Relaxed structures from a DFT study of Ge on Mo's site at the 1/2⟨111⟩ 71° mixed dislocation in Mo (Im-3m)

They can include metastable forms and reference structures, such as a clean host or a free molecule. Learned potentials proposed many of the starting structures, and made any amorphous part.

The defect in the dipole's cell (GeMo608), relaxed in PBEsol with the first 414 atoms held:
609
Lattice="37.2058 0 -0.4518 1.2365 31.0146 0.4354 0 0 8.1315" pbc="T T T"
Mo 25.064 1.937 -0.149
Mo 32.927 1.933 -0.083
Mo 28.993 4.07 -0.117
Mo 36.82 4.25 -0.085
Mo 21.181 4.267 -0.144
Mo 25.13 6.333 -0.12
Mo 32.86 6.316 -0.112
Mo 17.371 6.608 -0.111
Mo 28.992 8.49 -0.117
Mo 36.648 8.634 -0.127
Mo 21.357 8.67 -0.1
Mo 32.789 10.741 -0.128
Mo 25.204 10.775 -0.101
Mo 21.506 13.174 -0.055
Mo 13.905 9.036 0.001
Mo 17.725 11.089 -0.047
Mo 14.124 13.567 0.037
Mo 17.855 15.637 0.018
Mo 10.41 11.468 0.111
Mo 10.399 15.875 0.106
Mo 6.924 9.01 0.228
Mo 6.688 13.537 0.182
Mo 22.271 30.952 0.219
Mo 3.434 6.584 0.337
Mo 3.089 11.046 0.273
Mo 3.693 2.279 0.429
Mo 7.634 4.643 0.438
Mo 38.205 30.953 0.424
Mo 7.77 0.3 0.521
Mo 15.705 0.194 0.643
Mo 11.747 2.535 0.604
Mo 19.779 2.158 0.719
Mo 15.888 4.507 0.737
Mo 11.963 6.821 0.708
Mo 27.685 1.873 0.775
Mo 35.569 2.031 0.842
Mo 31.592 4.093 0.797
Mo 23.794 4.17 0.767
Mo 27.705 6.286 0.785
Mo 35.445 6.386 0.794
Mo 19.969 6.503 0.786
Mo 31.546 8.502 0.784
Mo 23.896 8.584 0.795
Mo 16.336 8.886 0.841
Mo 27.727 10.72 0.792
Mo 35.31 10.815 0.764
Mo 20.198 10.967 0.831
Mo 23.987 13.062 0.827
Mo 16.582 13.432 0.902
Mo 20.321 15.509 0.894
Mo 5.072 28.987 0.946
Mo 9.275 9.206 1.041
Mo 12.848 11.391 0.952
Mo 9.16 13.642 1.036
Mo 12.898 15.846 0.98
Mo 16.654 17.957 0.961
Mo 9.136 18.08 1.014
Mo 20.443 20.052 0.958
Mo 5.331 20.204 1.024
Mo 12.914 20.298 0.997
Mo 16.745 22.435 0.993
Mo 9.094 22.517 1.004
Mo 20.672 24.516 1.003
Mo 5.196 24.632 0.994
Mo 12.935 24.733 1.003
Mo 16.847 26.849 1.021
Mo 9.049 26.926 0.991
Mo 12.955 29.146 1.013
Mo 5.542 11.198 1.137
Mo 5.418 15.718 1.07
Mo 20.862 28.861 1.069
Mo 24.936 30.825 1.146
Mo 6.079 6.699 1.244
Mo 1.978 8.735 1.219
Mo 1.771 13.242 1.159
Mo 2.253 4.361 1.279
Mo 2.436 0.066 1.365
Mo 6.379 2.417 1.367
Mo 10.411 0.344 1.469
Mo 10.405 4.759 1.465
Mo 18.37 0.067 1.57
Mo 22.428 2.039 1.639
Mo 14.434 2.425 1.569
Mo 30.302 1.872 1.702
Mo 26.396 4.1 1.68
Mo 34.199 4.157 1.712
Mo 18.549 4.379 1.656
Mo 30.28 6.28 1.691
Mo 22.553 6.41 1.687
Mo 14.726 6.717 1.691
Mo 26.442 8.519 1.693
Mo 34.1 8.553 1.686
Mo 18.83 8.77 1.719
Mo 30.258 10.707 1.687
Mo 22.694 10.862 1.719
Mo 15.277 11.234 1.798
Mo 19.039 13.299 1.776
Mo 19.135 17.845 1.843
Mo 11.562 9.219 1.891
Mo 11.65 13.653 1.893
Mo 7.902 15.827 1.942
Mo 15.384 15.757 1.855
Mo 11.649 18.09 1.903
Mo 15.437 20.244 1.889
Mo 7.852 20.278 1.916
Mo 19.283 22.349 1.888
Mo 11.648 22.529 1.905
Mo 7.78 24.703 1.9
Mo 15.511 24.686 1.909
Mo 19.46 26.752 1.932
Mo 11.648 26.949 1.905
Mo 7.714 29.086 1.871
Mo 15.577 29.082 1.937
Mo 7.973 11.368 1.982
Mo 4.231 13.387 2.03
Mo 0.83 6.478 2.149
Mo 4.482 8.855 2.097
Mo 0.609 10.919 2.105
Mo 1.02 2.149 2.216
Mo 4.919 4.491 2.198
Mo 8.834 6.815 2.218
Mo 5.109 0.192 2.293
Mo 9.07 2.532 2.331
Mo 13.05 0.301 2.416
Mo 17.114 2.289 2.507
Mo 13.177 4.653 2.495
Mo 25.064 1.937 2.562
Mo 32.927 1.933 2.628
Mo 28.993 4.07 2.593
Mo 36.82 4.25 2.625
Mo 21.181 4.267 2.567
Mo 25.13 6.333 2.59
Mo 32.86 6.316 2.599
Mo 17.371 6.608 2.6
Mo 28.992 8.49 2.594
Mo 36.648 8.634 2.584
Mo 21.357 8.67 2.61
Mo 32.789 10.741 2.583
Mo 25.204 10.775 2.61
Mo 13.905 9.036 2.712
Mo 17.725 11.089 2.663
Mo 21.506 13.174 2.656
Mo 14.124 13.567 2.748
Mo 17.855 15.637 2.729
Mo 10.41 11.467 2.822
Mo 10.399 15.875 2.816
Mo 6.629 18.014 2.839
Mo 14.158 18.044 2.789
Mo 17.947 20.157 2.78
Mo 10.383 20.311 2.812
Mo 6.541 22.465 2.813
Mo 14.199 22.5 2.805
Mo 18.088 24.609 2.811
Mo 10.36 24.739 2.807
Mo 6.441 26.862 2.786
Mo 14.244 26.919 2.819
Mo 10.339 29.147 2.796
Mo 6.924 9.01 2.939
Mo 6.688 13.537 2.893
Mo 18.212 28.98 2.86
Mo 22.271 30.952 2.93
Mo 3.434 6.584 3.047
Mo 3.089 11.046 2.983
Mo 3.693 2.279 3.139
Mo 7.634 4.643 3.148
Mo 38.205 30.953 3.135
Mo 7.77 0.3 3.232
Mo 11.747 2.535 3.315
Mo 15.705 0.194 3.353
Mo 19.779 2.158 3.43
Mo 15.888 4.507 3.448
Mo 11.963 6.821 3.419
Mo 27.685 1.873 3.485
Mo 31.592 4.093 3.508
Mo 23.794 4.17 3.477
Mo 27.705 6.286 3.495
Mo 35.445 6.386 3.505
Mo 19.969 6.503 3.497
Mo 31.546 8.502 3.495
Mo 23.896 8.584 3.505
Mo 27.727 10.72 3.502
Mo 35.31 10.815 3.475
Mo 20.198 10.967 3.542
Mo 23.987 13.062 3.537
Mo 35.569 2.031 3.553
Mo 16.336 8.886 3.552
Mo 16.582 13.432 3.612
Mo 20.321 15.509 3.605
Mo 12.848 11.391 3.662
Mo 9.16 13.642 3.746
Mo 12.898 15.846 3.691
Mo 16.654 17.957 3.672
Mo 9.136 18.08 3.725
Mo 20.443 20.052 3.668
Mo 5.331 20.204 3.735
Mo 12.914 20.298 3.707
Mo 16.745 22.435 3.704
Mo 9.094 22.517 3.714
Mo 20.672 24.516 3.713
Mo 5.196 24.632 3.704
Mo 12.935 24.733 3.714
Mo 16.847 26.849 3.732
Mo 9.049 26.926 3.701
Mo 5.072 28.987 3.657
Mo 12.955 29.146 3.724
Mo 9.274 9.205 3.752
Mo 5.542 11.198 3.848
Mo 5.418 15.718 3.78
Mo 20.862 28.861 3.78
Mo 1.978 8.735 3.929
Mo 1.771 13.242 3.869
Mo 24.936 30.825 3.857
Mo 2.253 4.361 3.99
Mo 6.079 6.699 3.954
Mo 2.436 0.066 4.075
Mo 6.379 2.417 4.078
Mo 10.411 0.344 4.179
Mo 10.405 4.759 4.176
Mo 18.37 0.067 4.28
Mo 22.428 2.039 4.349
Mo 14.434 2.425 4.279
Mo 30.302 1.872 4.413
Mo 26.396 4.1 4.39
Mo 34.199 4.157 4.423
Mo 18.549 4.379 4.367
Mo 30.28 6.28 4.402
Mo 22.553 6.41 4.398
Mo 14.726 6.717 4.402
Mo 26.442 8.519 4.404
Mo 34.1 8.553 4.396
Mo 18.83 8.77 4.429
Mo 30.258 10.707 4.397
Mo 22.694 10.862 4.429
Mo 15.277 11.234 4.509
Mo 19.039 13.299 4.487
Mo 11.562 9.219 4.602
Mo 11.65 13.653 4.603
Mo 15.384 15.757 4.565
Mo 19.135 17.845 4.553
Mo 11.649 18.09 4.613
Mo 15.437 20.244 4.6
Mo 7.852 20.278 4.627
Mo 19.283 22.349 4.599
Mo 11.648 22.529 4.616
Mo 7.78 24.703 4.61
Mo 15.511 24.686 4.619
Mo 19.46 26.752 4.642
Mo 11.648 26.949 4.616
Mo 7.714 29.086 4.581
Mo 15.577 29.082 4.647
Mo 7.973 11.368 4.693
Mo 4.231 13.387 4.741
Mo 7.902 15.827 4.653
Mo 4.482 8.855 4.808
Mo 0.609 10.919 4.816
Mo 1.02 2.149 4.926
Mo 4.919 4.491 4.909
Mo 0.83 6.478 4.86
Mo 8.834 6.815 4.928
Mo 5.109 0.192 5.004
Mo 9.07 2.532 5.041
Mo 13.05 0.301 5.126
Mo 17.114 2.289 5.218
Mo 13.177 4.653 5.205
Mo 25.064 1.937 5.272
Mo 32.927 1.933 5.338
Mo 28.993 4.07 5.304
Mo 36.82 4.25 5.336
Mo 21.181 4.267 5.277
Mo 25.13 6.333 5.301
Mo 32.86 6.316 5.309
Mo 17.371 6.608 5.31
Mo 28.992 8.49 5.304
Mo 36.648 8.634 5.294
Mo 21.357 8.67 5.321
Mo 32.788 10.741 5.293
Mo 25.204 10.775 5.32
Mo 13.905 9.036 5.422
Mo 17.725 11.089 5.374
Mo 21.506 13.174 5.366
Mo 17.855 15.637 5.439
Mo 10.41 11.467 5.532
Mo 14.124 13.567 5.459
Mo 10.399 15.875 5.527
Mo 14.158 18.044 5.5
Mo 17.947 20.157 5.49
Mo 10.383 20.311 5.522
Mo 6.541 22.465 5.524
Mo 14.199 22.5 5.516
Mo 18.088 24.609 5.522
Mo 10.36 24.739 5.518
Mo 6.441 26.862 5.497
Mo 14.244 26.919 5.529
Mo 10.339 29.147 5.507
Mo 6.924 9.01 5.649
Mo 6.688 13.537 5.603
Mo 6.629 18.014 5.55
Mo 18.212 28.98 5.57
Mo 22.271 30.952 5.64
Mo 3.089 11.046 5.694
Mo 3.693 2.279 5.85
Mo 3.434 6.584 5.758
Mo 38.205 30.953 5.845
Mo 7.77 0.3 5.942
Mo 7.634 4.642 5.859
Mo 11.747 2.535 6.025
Mo 15.705 0.194 6.064
Mo 19.779 2.158 6.14
Mo 11.963 6.821 6.129
Mo 27.685 1.873 6.196
Mo 31.592 4.093 6.218
Mo 23.794 4.17 6.188
Mo 15.888 4.507 6.158
Mo 27.705 6.286 6.206
Mo 35.445 6.386 6.215
Mo 19.969 6.503 6.207
Mo 31.546 8.502 6.205
Mo 23.896 8.584 6.216
Mo 27.727 10.72 6.213
Mo 35.31 10.815 6.185
Mo 23.987 13.062 6.248
Mo 35.569 2.031 6.263
Mo 16.336 8.886 6.262
Mo 20.198 10.967 6.252
Mo 16.582 13.432 6.323
Mo 20.321 15.509 6.315
Mo 12.848 11.39 6.373
Mo 12.898 15.846 6.401
Mo 16.654 17.957 6.382
Mo 9.136 18.08 6.435
Mo 20.443 20.052 6.379
Mo 5.331 20.204 6.445
Mo 12.914 20.298 6.418
Mo 16.745 22.435 6.415
Mo 9.094 22.517 6.425
Mo 20.672 24.516 6.424
Mo 5.196 24.632 6.415
Mo 12.935 24.733 6.424
Mo 16.847 26.849 6.442
Mo 9.049 26.926 6.412
Mo 5.072 28.987 6.367
Mo 12.955 29.146 6.434
Mo 9.274 9.206 6.463
Mo 9.16 13.642 6.457
Mo 5.418 15.718 6.491
Mo 20.862 28.861 6.49
Mo 1.978 8.735 6.64
Mo 5.542 11.198 6.558
Mo 1.771 13.242 6.58
Mo 24.936 30.826 6.567
Mo 2.253 4.361 6.7
Mo 6.079 6.699 6.665
Mo 2.436 0.066 6.786
Mo 6.379 2.417 6.789
Mo 10.411 0.344 6.89
Mo 10.405 4.758 6.887
Mo 18.37 0.067 6.991
Mo 14.434 2.425 6.99
Mo 30.302 1.872 7.124
Mo 22.428 2.039 7.06
Mo 26.396 4.1 7.101
Mo 34.199 4.157 7.134
Mo 18.549 4.379 7.078
Mo 30.28 6.28 7.113
Mo 22.553 6.41 7.109
Mo 14.726 6.717 7.113
Mo 26.442 8.519 7.115
Mo 34.1 8.553 7.107
Mo 18.83 8.77 7.14
Mo 30.258 10.707 7.108
Mo 22.694 10.862 7.14
Mo 15.277 11.234 7.22
Mo 19.039 13.299 7.198
Mo 11.562 9.219 7.313
Mo 11.65 13.653 7.314
Mo 15.384 15.757 7.276
Mo 19.135 17.845 7.264
Mo 11.649 18.09 7.324
Mo 15.437 20.244 7.311
Mo 7.852 20.278 7.338
Mo 19.283 22.349 7.31
Mo 11.648 22.529 7.327
Mo 7.78 24.703 7.321
Mo 15.511 24.686 7.33
Mo 11.648 26.949 7.327
Mo 7.714 29.086 7.292
Mo 7.973 11.368 7.404
Mo 7.902 15.827 7.364
Mo 19.46 26.752 7.353
Mo 15.577 29.082 7.358
Mo 4.482 8.855 7.519
Mo 0.609 10.919 7.527
Mo 4.231 13.387 7.452
Mo 1.02 2.149 7.637
Mo 4.919 4.491 7.62
Mo 0.83 6.478 7.571
Mo 8.834 6.815 7.639
Mo 5.109 0.192 7.715
Mo 13.05 0.301 7.837
Mo 9.07 2.532 7.752
Mo 17.114 2.289 7.929
Mo 13.177 4.653 7.916
Mo 14.158 18.044 8.211
Mo 17.947 20.157 8.201
Mo 10.383 20.311 8.233
Mo 6.541 22.465 8.235
Mo 14.199 22.5 8.227
Mo 18.088 24.609 8.233
Mo 10.36 24.739 8.229
Mo 6.441 26.862 8.208
Mo 14.244 26.919 8.24
Mo 10.339 29.147 8.218
Mo 6.629 18.014 8.261
Mo 18.212 28.98 8.281
Mo 36.504 13.106 -0.168
Mo 32.739 15.19 -0.151
Mo 28.99 12.931 -0.113
Mo 25.259 15.268 -0.065
Mo 21.606 17.723 0.012
Mo 25.377 19.8 -0.008
Mo 21.813 22.248 0.07
Mo 25.903 24.305 0.087
Mo 22.09 26.641 0.131
Mo 2.95 15.58 0.202
Mo 26.201 28.599 0.215
Mo 30.208 26.258 0.311
Mo 30.231 30.674 0.316
Mo 34.25 28.588 0.416
Mo 34.542 24.311 0.543
Mo 35.222 15.3 0.722
Mo 35.112 19.807 0.667
Mo 31.504 12.939 0.775
Mo 27.745 15.182 0.811
Mo 31.483 17.368 0.758
Mo 27.806 19.648 0.833
Ge 31.412 21.807 0.796
Mo 24.067 17.595 0.888
Mo 24.321 22.138 0.947
Mo 1.456 22.284 1.028
Mo 24.745 26.518 1.047
Mo 1.174 26.654 0.962
Mo 1.667 17.775 1.087
Mo 28.601 24.22 1.063
Mo 28.888 28.485 1.177
Mo 32.977 26.344 1.338
Mo 32.869 30.714 1.264
Mo 36.941 28.734 1.358
Mo 37.557 19.97 1.525
Mo 37.2 24.431 1.458
Mo 37.693 15.434 1.592
Mo 33.957 17.471 1.617
Mo 33.757 21.984 1.601
Mo 26.481 12.976 1.71
Mo 34.012 13.003 1.661
Mo 30.24 15.145 1.685
Mo 30.239 19.547 1.678
Mo 22.789 15.385 1.771
Mo 26.526 17.466 1.753
Mo 22.924 19.934 1.836
Mo 26.774 21.999 1.791
Mo 3.996 22.385 1.917
Mo 23.268 24.41 1.897
Mo 3.819 26.768 1.875
Mo 4.139 17.908 1.961
Mo 27.444 26.38 1.999
Mo 23.524 28.733 1.99
Mo 27.591 30.72 2.081
Mo 31.748 24.145 2.242
Mo 31.564 28.478 2.159
Mo 35.528 30.82 2.203
Mo 35.703 26.515 2.299
Mo 36.174 22.155 2.42
Mo 36.503 13.11 2.541
Mo 36.414 17.626 2.476
Mo 32.672 19.648 2.52
Mo 28.99 12.93 2.597
Mo 32.738 15.19 2.561
Mo 25.259 15.269 2.645
Mo 28.998 17.373 2.609
Mo 29.151 21.83 2.573
Mo 21.606 17.722 2.723
Mo 25.379 19.799 2.703
Mo 2.412 28.867 2.735
Mo 2.829 20.099 2.85
Mo 21.816 22.249 2.78
Mo 25.902 24.307 2.802
Mo 2.602 24.541 2.805
Mo 22.09 26.64 2.842
Mo 2.952 15.58 2.912
Mo 26.203 28.598 2.927
Mo 30.217 26.255 3.014
Mo 30.229 30.674 3.026
Mo 34.25 28.588 3.126
Mo 34.537 24.305 3.254
Mo 35.223 15.297 3.434
Mo 35.11 19.806 3.377
Mo 31.504 12.94 3.487
Mo 27.741 15.176 3.522
Mo 31.482 17.368 3.472
Mo 27.811 19.649 3.546
Mo 31.411 21.786 3.491
Mo 24.067 17.594 3.598
Mo 24.317 22.136 3.657
Mo 1.463 22.283 3.743
Mo 1.175 26.654 3.674
Mo 1.666 17.774 3.798
Mo 28.657 24.2 3.768
Mo 24.745 26.518 3.758
Mo 28.891 28.485 3.89
Mo 32.976 26.355 4.042
Mo 32.868 30.715 3.974
Mo 36.941 28.734 4.068
Mo 37.554 19.971 4.235
Mo 37.196 24.432 4.169
Mo 37.695 15.434 4.301
Mo 33.951 17.483 4.32
Mo 33.739 21.986 4.307
Mo 26.483 12.979 4.421
Mo 34.01 13.001 4.37
Mo 30.239 15.149 4.393
Mo 30.24 19.551 4.393
Mo 22.788 15.385 4.481
Mo 26.528 17.464 4.462
Mo 22.921 19.933 4.545
Mo 26.776 21.999 4.49
Mo 3.99 22.385 4.628
Mo 23.268 24.412 4.607
Mo 3.818 26.768 4.585
Mo 4.139 17.908 4.671
Mo 27.457 26.37 4.706
Mo 23.524 28.733 4.701
Mo 27.59 30.72 4.792
Mo 31.563 28.482 4.87
Mo 35.527 30.821 4.915
Mo 31.765 24.206 4.955
Mo 35.702 26.515 5.01
Mo 36.151 22.157 5.134
Mo 36.41 17.625 5.189
Mo 32.679 19.634 5.24
Mo 28.991 12.929 5.309
Mo 36.503 13.109 5.253
Mo 32.741 15.192 5.274
Mo 28.999 17.382 5.326
Mo 29.112 21.803 5.306
Mo 25.257 15.267 5.357
Mo 21.606 17.723 5.433
Mo 25.379 19.799 5.411
Mo 2.411 28.867 5.446
Mo 21.816 22.248 5.491
Mo 25.906 24.305 5.509
Mo 2.602 24.543 5.518
Mo 2.951 15.58 5.624
Mo 2.831 20.098 5.563
Mo 22.09 26.64 5.552
Mo 26.204 28.598 5.636
Mo 30.22 26.258 5.733
Mo 30.231 30.674 5.738
Mo 34.253 28.592 5.835
Mo 34.538 24.312 5.968
Mo 35.225 15.293 6.141
Mo 35.107 19.807 6.086
Mo 31.503 12.94 6.196
Mo 27.744 15.181 6.23
Mo 31.481 17.371 6.178
Mo 31.386 21.808 6.2
Mo 24.066 17.594 6.308
Mo 27.806 19.647 6.262
Mo 24.314 22.138 6.364
Mo 1.174 26.654 6.384
Mo 1.666 17.773 6.507
Mo 1.455 22.284 6.451
Mo 28.666 24.193 6.477
Mo 24.747 26.516 6.468
Mo 28.888 28.486 6.598
Mo 32.87 30.715 6.685
Mo 32.985 26.36 6.76
Mo 36.94 28.734 6.779
Mo 37.554 19.97 6.945
Mo 37.194 24.432 6.879
Mo 37.692 15.435 7.013
Mo 33.955 17.475 7.038
Mo 33.705 21.986 7.018
Mo 26.482 12.978 7.132
Mo 34.012 13.002 7.083
Mo 30.24 15.147 7.106
Mo 30.249 19.564 7.108
Mo 22.787 15.385 7.192
Mo 26.523 17.464 7.174
Mo 26.753 21.994 7.204
Mo 22.922 19.933 7.257
Mo 3.993 22.385 7.339
Mo 23.265 24.412 7.319
Mo 3.818 26.769 7.296
Mo 4.139 17.907 7.382
Mo 27.45 26.376 7.41
Mo 23.524 28.733 7.411
Mo 27.591 30.719 7.502
Mo 31.563 28.475 7.582
Mo 35.529 30.823 7.625
Mo 31.712 24.172 7.672
Mo 35.705 26.516 7.722
Mo 36.156 22.159 7.837
Mo 36.413 17.625 7.897
Mo 32.682 19.632 7.948
Mo 28.993 17.372 8.03
Mo 29.113 21.835 8.02
Mo 2.601 24.541 8.226
Mo 2.411 28.867 8.156
Mo 2.828 20.1 8.271
